Relaxed structures: I-42d CuInSe2(110) on F-43m BAs(110)

2 cells of CuInSe2(110) on 6 of BAs(110), with [1-10] along [1-1-1]; the film is strained by +1.2% and +0.8% in the plane and −0.8% along its normal. The learned potential PET-MAD placed the film on the substrate, for up to three pairs of terminations. DFT then relaxed up to 6 Å on each side of the interface, with the rest of the substrate held and the rest of the film rigid, and the same atoms of each slab alone.

The interface (84 As, 84 B, 22 Cu, 22 In and 44 Se atoms), relaxed in r2SCAN+rVV10:
256
Lattice="6.7606 4.7805 0 -6.7606 9.5609 0 0 0 57.6" pbc="T T F"
As -0.004 1.116 6.626
As -3.384 5.897 6.626
As -0.004 5.897 6.626
As 3.377 5.897 6.626
As -3.384 10.677 6.626
As -0.004 10.677 6.626
B 1.687 2.119 7.152
B -1.693 6.899 7.152
B 1.687 6.899 7.152
B 5.068 6.899 7.152
B -1.693 11.68 7.152
B 1.687 11.68 7.152
As -1.69 3.611 8.467
As 1.69 3.611 8.467
As 5.07 3.611 8.467
B -0.001 4.776 8.452
B 3.379 4.776 8.452
As -5.071 8.392 8.467
As -1.69 8.392 8.467
As 1.69 8.392 8.467
B -3.381 9.556 8.452
B -0.001 9.556 8.452
B 3.379 9.556 8.452
B -0.001 14.337 8.452
As 0.003 1.188 10.153
B 1.693 2.383 10.17
As -3.378 5.969 10.153
As 0.003 5.969 10.153
As 3.383 5.969 10.153
B -1.688 7.164 10.17
B 1.693 7.164 10.17
B 5.073 7.164 10.17
As -3.378 10.749 10.153
As 0.003 10.749 10.153
B -1.688 11.944 10.17
B 1.693 11.944 10.17
B 0 0 11.845
As -1.69 3.585 11.845
As 1.69 3.585 11.845
As 5.07 3.585 11.845
B -3.38 4.78 11.845
B 0 4.781 11.845
B 3.38 4.78 11.845
As -5.07 8.366 11.845
As -1.69 8.366 11.845
As 1.69 8.366 11.845
B -3.38 9.561 11.845
B 0 9.561 11.845
As 0 1.195 13.535
B -1.69 2.39 13.535
B 1.69 2.39 13.535
As -3.38 5.976 13.535
As 0 5.976 13.535
As 3.38 5.976 13.535
B -5.07 7.171 13.535
B -1.69 7.171 13.535
B 1.69 7.171 13.535
As -3.38 10.756 13.535
As 0 10.756 13.535
B -1.69 11.951 13.535
B 0 0 15.226
As -1.69 3.585 15.226
As 1.69 3.585 15.226
As 5.07 3.585 15.226
B -3.38 4.78 15.226
B 0 4.781 15.226
B 3.38 4.78 15.226
As -5.07 8.366 15.226
As -1.69 8.366 15.226
As 1.69 8.366 15.226
B -3.38 9.561 15.226
B 0 9.561 15.226
As 0 1.195 16.916
B -1.69 2.39 16.916
B 1.69 2.39 16.916
As -3.38 5.976 16.916
As 0 5.976 16.916
As 3.38 5.976 16.916
B -5.07 7.171 16.916
B -1.69 7.171 16.916
B 1.69 7.171 16.916
As -3.38 10.756 16.916
As 0 10.756 16.916
B -1.69 11.951 16.916
B 0 0 18.606
As -1.69 3.585 18.606
As 1.69 3.585 18.606
As 5.07 3.585 18.606
B -3.38 4.78 18.606
B 0 4.781 18.606
B 3.38 4.78 18.606
As -5.07 8.366 18.606
As -1.69 8.366 18.606
As 1.69 8.366 18.606
B -3.38 9.561 18.606
B 0 9.561 18.606
As 0 1.195 20.296
B -1.69 2.39 20.296
B 1.69 2.39 20.296
As -3.38 5.976 20.296
As 0 5.976 20.296
As 3.38 5.976 20.296
B -5.07 7.171 20.296
B -1.69 7.171 20.296
B 1.69 7.171 20.296
As -3.38 10.756 20.296
As 0 10.756 20.296
B -1.69 11.951 20.296
B 0 0 21.986
As -1.69 3.585 21.986
As 1.69 3.585 21.986
As 5.07 3.585 21.986
B -3.38 4.78 21.986
B 0 4.781 21.986
B 3.38 4.78 21.986
As -5.07 8.366 21.986
As -1.69 8.366 21.986
As 1.69 8.366 21.986
B -3.38 9.561 21.986
B 0 9.561 21.986
As 0 1.195 23.676
B -1.69 2.39 23.676
B 1.69 2.39 23.676
As -3.38 5.976 23.676
As 0 5.976 23.676
As 3.38 5.976 23.676
B -5.07 7.171 23.676
B -1.69 7.171 23.676
B 1.69 7.171 23.676
As -3.38 10.756 23.676
As 0 10.756 23.676
B -1.69 11.951 23.676
As -1.692 3.587 25.341
B 3.375 9.543 25.347
B 0.005 0.004 25.37
As 1.698 3.586 25.359
As 5.067 3.598 25.361
B 0.004 4.775 25.383
B 3.366 4.781 25.352
As -5.072 8.375 25.358
As -1.688 8.354 25.363
As 1.669 8.36 25.371
B -3.371 9.561 25.394
B -0.017 9.552 25.359
As 0.035 1.25 27.041
As -3.366 5.961 27.013
As 3.332 5.989 27.02
B 5.045 7.127 26.991
B -1.669 7.165 27.05
As -0.035 10.754 27.043
B 1.673 11.871 27.005
B 1.731 2.423 27.057
As -0.01 5.939 27.108
B 1.665 7.197 27.089
As -3.366 10.769 27.101
B -1.689 11.981 27.057
As -5.099 8.406 28.539
As -1.794 3.507 28.637
As 5.102 3.749 28.659
B -3.362 9.45 28.744
B 3.376 9.547 28.683
B -6.669 9.609 28.705
As 1.704 3.481 28.847
B -0.01 4.595 28.792
B 3.392 4.873 28.754
As -1.678 8.308 28.781
As 1.676 8.411 28.79
B 0.01 9.575 28.764
Cu 0.878 1.392 30.165
In -2.696 6.232 30.31
Se 3.826 6.27 30.29
Se 0.403 10.987 30.317
Se -0.055 5.454 30.636
Cu 1.661 7.114 30.726
Se -3.564 10.009 30.74
In -1.963 12.001 30.837
In 1.001 3.499 32.162
Cu -2.469 8.453 32.302
Se -0.093 1.088 32.411
Se 0.13 8.166 32.503
Cu 4.269 5.862 32.643
Se 3.601 3.619 32.808
In 1.169 10.477 32.825
Se -3.075 6.173 32.898
Se -3.066 9.621 34.419
Se 3.605 7.258 34.457
In -5.685 9.599 34.506
Se 0.163 4.518 34.562
In 0.992 6.968 34.637
Cu -2.325 11.859 34.649
Cu -2.205 4.692 34.661
Se 0.068 11.925 34.684
Se 3.453 3.487 36.463
Se -3.307 5.877 36.463
Cu 1.028 3.536 36.585
In 4.413 5.931 36.584
In -2.347 8.321 36.584
Cu 1.028 10.707 36.585
Se 0.277 1.234 36.707
Se 0.277 8.405 36.707
Se 0.276 4.823 38.491
Se 0.276 11.994 38.491
In -2.347 4.734 38.613
Cu 1.03 7.125 38.619
Cu -5.731 9.515 38.619
In -2.347 11.905 38.613
Se 3.454 7.07 38.735
Se -3.307 9.461 38.735
Se 0.073 1.097 40.523
Se 0.073 8.268 40.523
In 1.033 3.541 40.644
Cu 4.408 5.926 40.644
Cu -2.353 8.317 40.644
In 1.033 10.712 40.644
Se 3.657 3.625 40.766
Se -3.104 6.015 40.766
Se 3.657 7.213 42.55
Se -3.104 9.603 42.55
Cu -2.351 4.734 42.678
In 1.033 7.124 42.673
In -5.728 9.514 42.673
Cu -2.351 11.905 42.678
Se 0.073 4.68 42.795
Se 0.073 11.851 42.795
Se 3.453 3.487 44.582
Se -3.307 5.877 44.582
Cu 1.028 3.536 44.703
In 4.413 5.931 44.703
In -2.347 8.321 44.703
Cu 1.028 10.707 44.703
Se 0.277 1.234 44.825
Se 0.277 8.405 44.825
Se 0.28 4.818 46.598
Se 0.28 11.989 46.598
In -2.332 4.762 46.735
In -2.332 11.932 46.735
Cu 1.016 7.126 46.77
Se 3.449 7.103 46.846
Cu -5.745 9.516 46.77
Se -3.312 9.493 46.846
Se -0.055 1.1 48.62
Se -0.055 8.271 48.62
In 1.012 3.463 48.736
In 1.012 10.633 48.736
Se 3.624 3.698 48.841
Se -3.137 6.088 48.841
Cu 4.213 6.116 48.931
Cu -2.548 8.506 48.931
Cu -2.149 4.389 50.144
In 1.427 6.803 50.145
In -5.334 9.193 50.145
Cu -2.149 11.559 50.144
Se 0.126 4.675 50.849
Se 0.126 11.846 50.849
Se 3.751 7.181 51.009
Se -3.01 9.571 51.009

The strained slab of I-42d CuInSe2(110) alone (22 Cu, 22 In and 44 Se atoms), relaxed in r2SCAN+rVV10:
88
Lattice="6.7606 4.7805 0 -6.7606 9.5609 0 0 0 34.56" pbc="T T F"
Se 3.399 6.91 6.928
Se -3.362 9.3 6.928
Se 0.221 4.731 7.061
Se 0.221 11.901 7.062
In -2.223 4.208 7.75
In -2.223 11.379 7.75
Cu 1.237 6.764 7.762
Cu -5.523 9.154 7.761
Cu 4.271 6.101 8.987
Cu -2.491 8.491 8.988
Se -0.025 1.089 9.079
Se -0.025 8.26 9.079
In 1.064 3.48 9.176
In 1.064 10.651 9.176
Se 3.656 3.69 9.302
Se -3.104 6.08 9.302
Se 3.595 7.178 11.069
Se -3.166 9.569 11.069
Cu -2.382 4.699 11.16
In 0.968 7.061 11.188
In -5.793 9.452 11.188
Cu -2.382 11.87 11.16
Se 0.038 4.615 11.318
Se 0.038 11.786 11.318
Se 3.414 3.433 13.098
Se -3.346 5.823 13.098
Cu 0.989 3.482 13.22
In 4.374 5.877 13.219
In -2.386 8.267 13.219
Cu 0.989 10.653 13.22
Se 0.237 1.18 13.341
Se 0.238 8.351 13.341
Se 0.237 4.769 15.126
Se 0.237 11.939 15.126
In -2.387 4.68 15.248
In -2.387 11.85 15.248
Cu 0.991 7.071 15.253
Cu -5.77 9.461 15.253
Se 3.415 7.016 15.37
Se -3.346 9.406 15.37
Se 0.034 1.043 17.157
Se 0.034 8.213 17.157
In 0.994 3.487 17.278
Cu 4.369 5.872 17.279
Cu -2.392 8.262 17.279
In 0.994 10.657 17.278
Se 3.618 3.571 17.4
Se -3.143 5.961 17.4
Se 3.618 7.159 19.185
Se -3.143 9.549 19.185
Cu -2.39 4.68 19.313
In 0.994 7.07 19.307
In -5.767 9.46 19.307
Cu -2.39 11.851 19.313
Se 0.034 4.626 19.429
Se 0.034 11.797 19.429
Se 3.414 3.433 21.216
Se -3.346 5.823 21.216
Cu 0.989 3.482 21.338
In 4.374 5.877 21.337
In -2.386 8.267 21.337
Cu 0.989 10.653 21.338
Se 0.237 1.18 21.46
Se 0.238 8.351 21.46
Se 0.241 4.764 23.233
Se 0.241 11.934 23.233
In -2.371 4.708 23.37
Cu 0.976 7.072 23.404
Cu -5.784 9.462 23.404
In -2.371 11.878 23.37
Se 3.409 7.049 23.481
Se -3.351 9.439 23.481
Se -0.094 1.046 25.254
Se -0.094 8.217 25.254
In 0.973 3.408 25.371
In 0.973 10.579 25.371
Se 3.585 3.643 25.475
Se -3.176 6.034 25.475
Cu 4.173 6.061 25.566
Cu -2.587 8.452 25.566
Cu -2.188 4.334 26.779
In 1.388 6.749 26.78
In -5.373 9.139 26.78
Cu -2.188 11.505 26.779
Se 0.087 4.621 27.484
Se 0.087 11.791 27.484
Se 3.711 7.127 27.644
Se -3.049 9.517 27.644
